Relaxed crystal structures

Sn2SiS4 (Fd-3m), relaxed in r2SCAN:
{"group": "Fd-3m", "origin": 2, "cell": {"a": 10.994}, "sites": [["Si", "8a", 0.125, 0.125, 0.125], ["Sn", "16d", 0.5, 0.5, 0.5], ["S", "32e", 0.2384, 0.2384, 0.2384]]}
